Relaxed structures from a DFT study of these cases:
- a single W adatom on Si(111), with one CH3 on each top Si atom
- a 2-atom W cluster on Si(111), with one CH3 on each top Si atom
- a 3-atom W cluster on Si(111), with one CH3 on each top Si atom
- a 4-atom W cluster on Si(111), with one CH3 on each top Si atom
- a 5-atom W cluster on Si(111), with one CH3 on each top Si atom
- a 6-atom W cluster on Si(111), with one CH3 on each top Si atom

They can include metastable forms and reference structures, such as a clean host or a free molecule. Learned potentials proposed many of the starting structures, and made any amorphous part.

A slab (C9H36Si54W6), relaxed in r2SCAN+rVV10 with the first 27 atoms held:
105
Lattice="11.531 0 0 -5.7655 9.9861 0 0 0 29.4" pbc="T T F"
H 1.919 1.111 2
H 5.762 1.111 2
H 9.606 1.111 2
H -0.003 4.44 2
H 3.841 4.44 2
H 7.684 4.44 2
H -1.925 7.769 2
H 1.919 7.769 2
H 5.762 7.769 2
Si 1.919 1.111 3.496
Si 5.762 1.111 3.496
Si 9.606 1.111 3.496
Si -0.003 4.44 3.496
Si 3.841 4.44 3.496
Si 7.684 4.44 3.496
Si -1.925 7.769 3.496
Si 1.919 7.769 3.496
Si 5.762 7.769 3.496
Si 3.841 0.002 4.28
Si 7.684 0.002 4.28
Si 11.528 0.002 4.28
Si 1.919 3.33 4.28
Si 5.762 3.33 4.28
Si 9.606 3.33 4.28
Si -0.003 6.659 4.28
Si 3.841 6.659 4.28
Si 7.684 6.659 4.28
Si 3.838 0.004 6.631
Si 7.682 0.002 6.637
Si 11.522 0.001 6.638
Si -1.925 3.333 6.633
Si 1.918 3.33 6.631
Si 5.756 3.33 6.625
Si -0.006 6.661 6.633
Si 3.834 6.664 6.637
Si 7.682 6.66 6.633
Si -0.006 2.223 7.426
Si 3.837 2.224 7.425
Si 7.676 2.228 7.414
Si 1.912 5.548 7.423
Si 5.755 5.549 7.415
Si -1.93 5.553 7.429
Si -3.85 8.881 7.423
Si -0.011 8.882 7.425
Si 3.834 8.882 7.449
Si 0.007 2.234 9.78
Si 3.84 2.225 9.777
Si 7.658 2.239 9.763
Si 1.911 5.548 9.773
Si 5.751 5.531 9.764
Si -1.928 5.557 9.783
Si -3.838 8.892 9.775
Si -0.013 8.885 9.776
Si 3.821 8.882 9.818
Si 9.588 1.151 10.536
Si 5.771 7.754 10.527
Si 1.921 1.121 10.585
Si 5.755 1.114 10.586
Si -0.012 4.448 10.589
Si 3.824 4.442 10.585
Si 7.677 4.452 10.581
Si -1.93 7.774 10.589
Si 1.887 7.758 10.584
C 1.968 1.117 12.478
C 5.776 1.121 12.489
C 9.542 1.25 12.453
C -0.026 4.427 12.496
C 3.809 4.435 12.488
C 7.649 4.465 12.487
C 1.823 7.712 12.478
C 5.828 7.678 12.452
C -1.926 7.771 12.494
H 2.643 0.341 12.847
H 10.229 0.419 12.785
H 8.512 1.081 12.791
H 9.922 2.225 12.776
H 6.394 6.808 12.791
H 0.794 7.607 12.827
H 4.767 7.616 12.801
H 6.324 8.621 12.783
H 6.391 0.311 12.887
H 0.994 0.923 12.94
H 4.769 1.001 12.894
H 2.325 2.074 12.862
H 6.175 2.061 12.873
H 0.501 3.555 12.888
H 4.43 3.628 12.881
H 8.215 3.63 12.902
H 2.795 4.287 12.863
H -1.048 4.4 12.88
H 6.629 4.392 12.869
H 0.454 5.319 12.901
H 4.176 5.375 12.905
H 8.091 5.384 12.878
H -1.369 6.915 12.879
H 2.404 6.877 12.875
H -2.936 7.721 12.905
H 2.241 8.617 12.93
H -1.458 8.676 12.886
W 5.291 8.521 14.693
W 9.845 0.524 14.832
W 3.048 8.638 16.107
W 0.168 0.484 16.485
W 5.289 8.192 17.081
W 9.604 0.324 17.547

A slab (C9H36Si54W6, net moment 1.7 μB), relaxed in r2SCAN+rVV10 with the first 27 atoms held:
105
Lattice="11.531 0 0 -5.7655 9.9861 0 0 0 29.4" pbc="T T F"
H 1.919 1.111 2
H 5.762 1.111 2
H 9.606 1.111 2
H -0.003 4.44 2
H 3.841 4.44 2
H 7.684 4.44 2
H -1.925 7.769 2
H 1.919 7.769 2
H 5.762 7.769 2
Si 1.919 1.111 3.496
Si 5.762 1.111 3.496
Si 9.606 1.111 3.496
Si -0.003 4.44 3.496
Si 3.841 4.44 3.496
Si 7.684 4.44 3.496
Si -1.925 7.769 3.496
Si 1.919 7.769 3.496
Si 5.762 7.769 3.496
Si 3.841 0.002 4.28
Si 7.684 0.002 4.28
Si 11.528 0.002 4.28
Si 1.919 3.33 4.28
Si 5.762 3.33 4.28
Si 9.606 3.33 4.28
Si -0.003 6.659 4.28
Si 3.841 6.659 4.28
Si 7.684 6.659 4.28
Si 0.006 0 6.635
Si 7.686 0.007 6.619
Si 1.921 3.333 6.627
Si 5.766 3.326 6.619
Si 9.601 3.329 6.619
Si -3.85 6.667 6.635
Si -0.002 6.656 6.627
Si 3.837 6.66 6.627
Si -1.93 9.981 6.635
Si -0.006 2.226 7.388
Si 3.845 2.219 7.391
Si 7.684 2.221 7.402
Si -1.929 5.546 7.391
Si 1.919 5.549 7.41
Si 5.759 5.543 7.388
Si 0.004 8.878 7.388
Si 3.84 8.883 7.391
Si -3.846 8.878 7.46
Si -0.024 2.236 9.73
Si 3.864 2.229 9.734
Si 7.684 2.221 9.748
Si -1.928 5.525 9.734
Si 5.759 5.523 9.729
Si 0.022 8.889 9.729
Si 3.821 8.894 9.734
Si 1.919 5.549 9.761
Si -3.846 8.877 9.847
Si 5.77 1.109 10.545
Si 9.605 1.118 10.545
Si 1.916 1.165 10.492
Si -0.005 4.444 10.547
Si 3.838 4.435 10.547
Si 7.679 4.436 10.545
Si -1.875 7.743 10.492
Si 5.715 7.739 10.491
Si 1.924 7.768 10.547
C 5.808 1.081 12.447
C 9.61 1.165 12.447
C 1.903 1.379 12.405
C 7.637 4.42 12.447
C -1.676 7.646 12.404
C 5.532 7.614 12.403
C 3.835 4.385 12.459
C -0.045 4.467 12.459
C 1.967 7.789 12.459
H 0.878 1.142 12.739
H 2.179 2.397 12.678
H 6.247 6.841 12.733
H -0.94 6.889 12.673
H 4.512 7.341 12.67
H -1.351 8.649 12.734
H 6.491 0.307 12.802
H 2.678 0.659 12.782
H 8.611 0.992 12.849
H 6.157 2.034 12.849
H 9.941 2.143 12.803
H 4.309 3.474 12.83
H 6.625 4.219 12.804
H 2.815 4.415 12.848
H -1.07 4.513 12.831
H 2.447 6.889 12.848
H -2.688 7.348 12.79
H 5.763 8.643 12.79
H 2.52 8.653 12.832
H 10.274 0.419 12.896
H 4.831 0.877 12.895
H 0.417 3.578 12.887
H 8.285 3.64 12.85
H 4.371 5.23 12.891
H 0.493 5.333 12.851
H 7.952 5.368 12.893
H 0.966 7.834 12.889
W 1.786 0.267 14.647
W 6.556 8.065 14.646
W -2.556 8.317 14.643
W -3.302 7.587 16.839
W 6.293 9.056 16.844
W -3.007 9.966 16.873

A slab (C9H36Si54W6, net moment 1.7 μB), relaxed in r2SCAN+rVV10 with the first 27 atoms held:
105
Lattice="11.531 0 0 -5.7655 9.9861 0 0 0 29.4" pbc="T T F"
H 1.919 1.111 2
H 5.762 1.111 2
H 9.606 1.111 2
H -0.003 4.44 2
H 3.841 4.44 2
H 7.684 4.44 2
H -1.925 7.769 2
H 1.919 7.769 2
H 5.762 7.769 2
Si 1.919 1.111 3.496
Si 5.762 1.111 3.496
Si 9.606 1.111 3.496
Si -0.003 4.44 3.496
Si 3.841 4.44 3.496
Si 7.684 4.44 3.496
Si -1.925 7.769 3.496
Si 1.919 7.769 3.496
Si 5.762 7.769 3.496
Si 3.841 0.002 4.28
Si 7.684 0.002 4.28
Si 11.528 0.002 4.28
Si 1.919 3.33 4.28
Si 5.762 3.33 4.28
Si 9.606 3.33 4.28
Si -0.003 6.659 4.28
Si 3.841 6.659 4.28
Si 7.684 6.659 4.28
Si -0.001 0.004 6.627
Si 7.679 0.001 6.619
Si 1.915 3.331 6.626
Si 5.759 3.338 6.635
Si 9.607 3.327 6.627
Si -0.001 6.664 6.619
Si 3.849 6.658 6.635
Si 7.679 6.652 6.635
Si -1.922 9.984 6.619
Si -0.003 2.221 7.41
Si 3.837 2.215 7.388
Si 7.681 2.217 7.391
Si -1.918 5.55 7.388
Si 1.917 5.555 7.391
Si -3.842 8.877 7.391
Si -0.003 8.879 7.402
Si 3.837 8.884 7.389
Si 5.763 5.549 7.46
Si 3.837 2.194 9.729
Si 7.681 2.196 9.735
Si -1.9 5.56 9.729
Si 1.899 5.566 9.734
Si -3.824 8.887 9.734
Si -0.003 8.879 9.748
Si 3.819 8.894 9.73
Si -0.003 2.221 9.76
Si 5.762 5.549 9.846
Si 1.916 1.107 10.547
Si 5.757 1.107 10.546
Si 9.604 1.115 10.548
Si 0.002 4.439 10.547
Si 3.793 4.411 10.492
Si 7.733 4.414 10.492
Si -1.918 7.767 10.545
Si 1.916 7.776 10.546
Si 5.76 7.823 10.492
C 5.715 1.094 12.448
C 3.611 4.289 12.404
C 7.932 4.318 12.405
C -1.878 7.739 12.447
C 1.924 7.824 12.447
C 5.751 8.036 12.405
C 1.915 1.059 12.459
C 9.568 1.14 12.46
C 0.045 4.461 12.459
H 4.326 3.517 12.735
H 8.667 3.56 12.675
H 2.591 4.018 12.674
H 8.258 5.321 12.734
H 4.725 7.803 12.743
H 6.033 9.052 12.679
H 2.392 0.149 12.83
H 4.704 0.888 12.806
H 8.543 1.183 12.834
H 10.105 2.007 12.85
H 0.529 3.563 12.848
H 6.919 4.022 12.791
H 0.595 5.327 12.831
H 3.844 5.318 12.787
H -1.195 6.965 12.802
H 6.523 7.313 12.779
H -1.529 8.692 12.849
H 2.251 8.804 12.801
H 6.368 0.318 12.852
H 10.033 0.252 12.887
H 0.896 1.088 12.85
H 2.45 1.905 12.889
H 6.027 2.044 12.892
H -0.955 4.5 12.889
H 2.591 7.082 12.896
H -2.855 7.536 12.896
H 0.926 7.649 12.851
W 4.636 4.744 14.649
W 7.058 4.991 14.643
W 5.634 6.927 14.647
W 6.312 4.259 16.837
W 4.376 5.734 16.847
W 6.606 6.639 16.875

A slab (C9H36Si54W6), relaxed in r2SCAN+rVV10 with the first 27 atoms held:
105
Lattice="11.531 0 0 -5.7655 9.9861 0 0 0 29.4" pbc="T T F"
H 1.919 1.111 2
H 5.762 1.111 2
H 9.606 1.111 2
H -0.003 4.44 2
H 3.841 4.44 2
H 7.684 4.44 2
H -1.925 7.769 2
H 1.919 7.769 2
H 5.762 7.769 2
Si 1.919 1.111 3.496
Si 5.762 1.111 3.496
Si 9.606 1.111 3.496
Si -0.003 4.44 3.496
Si 3.841 4.44 3.496
Si 7.684 4.44 3.496
Si -1.925 7.769 3.496
Si 1.919 7.769 3.496
Si 5.762 7.769 3.496
Si 3.841 0.002 4.28
Si 7.684 0.002 4.28
Si 11.528 0.002 4.28
Si 1.919 3.33 4.28
Si 5.762 3.33 4.28
Si 9.606 3.33 4.28
Si -0.003 6.659 4.28
Si 3.841 6.659 4.28
Si 7.684 6.659 4.28
Si 3.845 0.002 6.628
Si 7.7 0.011 6.625
Si 11.527 0.001 6.627
Si -1.923 3.335 6.63
Si 1.92 3.326 6.632
Si 5.766 3.323 6.629
Si -0.009 6.663 6.627
Si 3.824 6.651 6.629
Si 7.672 6.66 6.626
Si -0.004 2.22 7.414
Si 3.843 2.217 7.419
Si 7.694 2.227 7.427
Si 1.9 5.543 7.424
Si 5.748 5.544 7.399
Si -1.937 5.557 7.407
Si -3.849 8.879 7.406
Si 0.016 8.889 7.39
Si 3.847 8.868 7.415
Si 5.774 5.518 9.742
Si 0.034 8.909 9.726
Si -0.003 2.211 9.766
Si 3.851 2.211 9.771
Si 7.708 2.239 9.782
Si 1.918 5.543 9.782
Si -1.924 5.585 9.753
Si -3.838 8.882 9.754
Si 3.848 8.862 9.768
Si -0.033 4.438 10.536
Si 5.779 7.735 10.524
Si -1.881 7.817 10.504
Si 1.922 1.109 10.561
Si 5.787 1.125 10.567
Si 9.616 1.091 10.559
Si 3.837 4.426 10.559
Si 7.711 4.463 10.584
Si 1.921 7.764 10.559
C -0.308 4.413 12.44
C -1.798 7.914 12.385
C 9.643 1.024 12.46
C 1.919 1.087 12.471
C 5.804 1.102 12.471
C 3.679 4.403 12.453
C 7.436 4.449 12.476
H 6.498 5.085 12.501
C 5.825 7.67 12.454
C 1.926 7.754 12.465
H -1.142 3.701 12.599
H 7 3.466 12.665
H 2.862 3.732 12.729
H 9.097 0.152 12.826
H 10.666 0.962 12.837
H -0.572 5.42 12.795
H 3.433 5.389 12.849
H 5.206 6.827 12.814
H 6.896 7.59 12.754
H -0.776 7.81 12.755
H -2.191 8.86 12.763
H 1.404 0.203 12.855
H 5.226 0.266 12.865
H 6.825 1.013 12.85
H 2.937 1.078 12.866
H 9.176 1.904 12.911
H 1.414 1.967 12.875
H 5.384 2.022 12.881
H 1.315 6.938 12.857
H -2.391 7.13 12.872
H 2.938 7.622 12.852
H 5.44 8.574 12.927
H 1.533 8.688 12.869
H 0.536 4.065 13.036
H 4.575 4.054 12.969
W -2.606 4.747 14.159
W 6.893 6.048 14.328
H 8.324 3.04 14.571
W -4.347 7.823 16.13
W 7.873 4.064 16.166
W -2.624 6.199 16.281
W 6.145 5.792 16.598

A slab (C9H36Si54W6, net moment 1.5 μB), relaxed in PBEsol with the first 27 atoms held:
105
Lattice="11.531 0 0 -5.7655 9.9861 0 0 0 29.4" pbc="T T F"
H 1.919 1.111 2
H 5.762 1.111 2
H 9.606 1.111 2
H -0.003 4.44 2
H 3.841 4.44 2
H 7.684 4.44 2
H -1.925 7.769 2
H 1.919 7.769 2
H 5.762 7.769 2
Si 1.919 1.111 3.496
Si 5.762 1.111 3.496
Si 9.606 1.111 3.496
Si -0.003 4.44 3.496
Si 3.841 4.44 3.496
Si 7.684 4.44 3.496
Si -1.925 7.769 3.496
Si 1.919 7.769 3.496
Si 5.762 7.769 3.496
Si 3.841 0.002 4.28
Si 7.684 0.002 4.28
Si 11.528 0.002 4.28
Si 1.919 3.33 4.28
Si 5.762 3.33 4.28
Si 9.606 3.33 4.28
Si -0.003 6.659 4.28
Si 3.841 6.659 4.28
Si 7.684 6.659 4.28
Si 0.006 0 6.632
Si 7.686 0.008 6.617
Si 1.922 3.333 6.623
Si 5.766 3.326 6.617
Si 9.6 3.329 6.617
Si -3.851 6.668 6.632
Si -0.003 6.656 6.623
Si 3.837 6.661 6.623
Si -1.932 9.98 6.632
Si -0.006 2.226 7.379
Si 3.846 2.218 7.382
Si 7.684 2.221 7.397
Si -1.93 5.546 7.382
Si 1.919 5.55 7.398
Si 5.759 5.544 7.379
Si 0.003 8.878 7.379
Si 3.839 8.885 7.382
Si -3.847 8.878 7.455
Si -0.026 2.237 9.719
Si 3.866 2.231 9.723
Si 7.684 2.222 9.742
Si -1.93 5.522 9.723
Si 1.919 5.55 9.744
Si 5.759 5.523 9.718
Si 0.021 8.89 9.719
Si 3.818 8.898 9.722
Si -3.848 8.878 9.839
Si 5.769 1.108 10.536
Si 9.605 1.12 10.536
Si 1.919 1.168 10.477
Si -0.004 4.445 10.53
Si 3.836 4.437 10.53
Si 7.677 4.438 10.536
Si -1.876 7.74 10.477
Si 5.711 7.742 10.476
Si 1.923 7.767 10.53
C 5.812 1.078 12.438
C 9.613 1.172 12.439
C 1.906 1.382 12.397
C 3.829 4.39 12.441
C 7.63 4.422 12.439
C -0.039 4.471 12.441
C -1.676 7.645 12.398
C 5.526 7.615 12.395
C 1.964 7.783 12.441
H 0.865 1.125 12.715
H 2.172 2.415 12.667
H 6.265 6.839 12.708
H -0.925 6.885 12.663
H 4.498 7.326 12.659
H -1.356 8.67 12.708
H 6.536 0.326 12.789
H 2.705 0.655 12.761
H 8.612 0.957 12.844
H 6.126 2.053 12.842
H 9.903 2.175 12.789
H 4.342 3.49 12.816
H 8.315 3.661 12.845
H 6.616 4.176 12.792
H 2.798 4.383 12.83
H -1.074 4.477 12.818
H 0.473 5.365 12.832
H 2.482 6.892 12.83
H -2.71 7.334 12.772
H 2.489 8.676 12.819
H 5.752 8.669 12.771
H 10.315 0.453 12.899
H 4.838 0.828 12.898
H 0.464 3.591 12.871
H 4.336 5.266 12.875
H 7.906 5.39 12.894
H 0.951 7.787 12.872
W 1.781 0.269 14.567
W 6.558 8.062 14.566
W -2.548 8.327 14.563
W -3.289 7.591 16.76
W 6.29 9.044 16.769
W -3.02 9.97 16.804

A slab (C9H36Si54W6, net moment 1.6 μB), relaxed in rev-vdW-DF2 with the first 27 atoms held:
105
Lattice="11.531 0 0 -5.7655 9.9861 0 0 0 29.4" pbc="T T F"
H 1.919 1.111 2
H 5.762 1.111 2
H 9.606 1.111 2
H -0.003 4.44 2
H 3.841 4.44 2
H 7.684 4.44 2
H -1.925 7.769 2
H 1.919 7.769 2
H 5.762 7.769 2
Si 1.919 1.111 3.496
Si 5.762 1.111 3.496
Si 9.606 1.111 3.496
Si -0.003 4.44 3.496
Si 3.841 4.44 3.496
Si 7.684 4.44 3.496
Si -1.925 7.769 3.496
Si 1.919 7.769 3.496
Si 5.762 7.769 3.496
Si 3.841 0.002 4.28
Si 7.684 0.002 4.28
Si 11.528 0.002 4.28
Si 1.919 3.33 4.28
Si 5.762 3.33 4.28
Si 9.606 3.33 4.28
Si -0.003 6.659 4.28
Si 3.841 6.659 4.28
Si 7.684 6.659 4.28
Si 0.006 0 6.643
Si 7.686 0.007 6.627
Si 1.921 3.333 6.635
Si 5.766 3.326 6.627
Si 9.601 3.329 6.627
Si -3.85 6.667 6.643
Si -0.002 6.656 6.635
Si 3.837 6.66 6.634
Si -1.931 9.981 6.643
Si -0.006 2.226 7.404
Si 3.845 2.219 7.406
Si 7.684 2.221 7.418
Si -1.929 5.546 7.406
Si 1.919 5.549 7.424
Si 5.759 5.544 7.403
Si 0.004 8.878 7.403
Si 3.839 8.883 7.405
Si -3.847 8.878 7.474
Si -0.025 2.236 9.753
Si 3.864 2.23 9.756
Si 7.684 2.222 9.772
Si -1.929 5.524 9.757
Si 1.919 5.55 9.782
Si 5.759 5.523 9.752
Si 0.021 8.889 9.753
Si 3.819 8.895 9.756
Si -3.847 8.878 9.868
Si 1.918 1.164 10.519
Si -1.878 7.742 10.519
Si 5.715 7.742 10.518
Si 5.769 1.109 10.573
Si 9.604 1.119 10.573
Si -0.005 4.444 10.575
Si 3.838 4.436 10.575
Si 7.679 4.437 10.573
Si 1.923 7.768 10.574
C 1.905 1.372 12.445
C -1.681 7.649 12.446
C 5.537 7.619 12.443
C 5.803 1.084 12.485
C 9.612 1.161 12.486
C 3.836 4.388 12.496
C 7.64 4.426 12.486
C -0.042 4.466 12.497
C 1.964 7.789 12.496
H 2.184 2.396 12.722
H -0.942 6.885 12.717
H 4.51 7.344 12.715
H 6.509 0.322 12.847
H 2.681 0.644 12.824
H 0.872 1.133 12.778
H 9.92 2.153 12.847
H 6.627 4.201 12.85
H 6.258 6.84 12.77
H -2.702 7.358 12.835
H -1.351 8.66 12.771
H 5.775 8.653 12.831
H 10.301 0.425 12.932
H 4.822 0.855 12.932
H 8.611 0.959 12.892
H 6.129 2.052 12.89
H 4.327 3.478 12.871
H 0.437 3.576 12.925
H 8.314 3.659 12.893
H 2.808 4.405 12.889
H -1.075 4.497 12.873
H 4.363 5.248 12.929
H 0.49 5.345 12.891
H 7.938 5.39 12.928
H 2.46 6.889 12.889
H 0.955 7.818 12.927
H 2.508 8.667 12.873
W 1.782 0.273 14.716
W 6.555 8.057 14.713
W -2.541 8.323 14.712
W -3.273 7.587 16.92
W 6.279 9.03 16.927
W 2.74 0 16.962
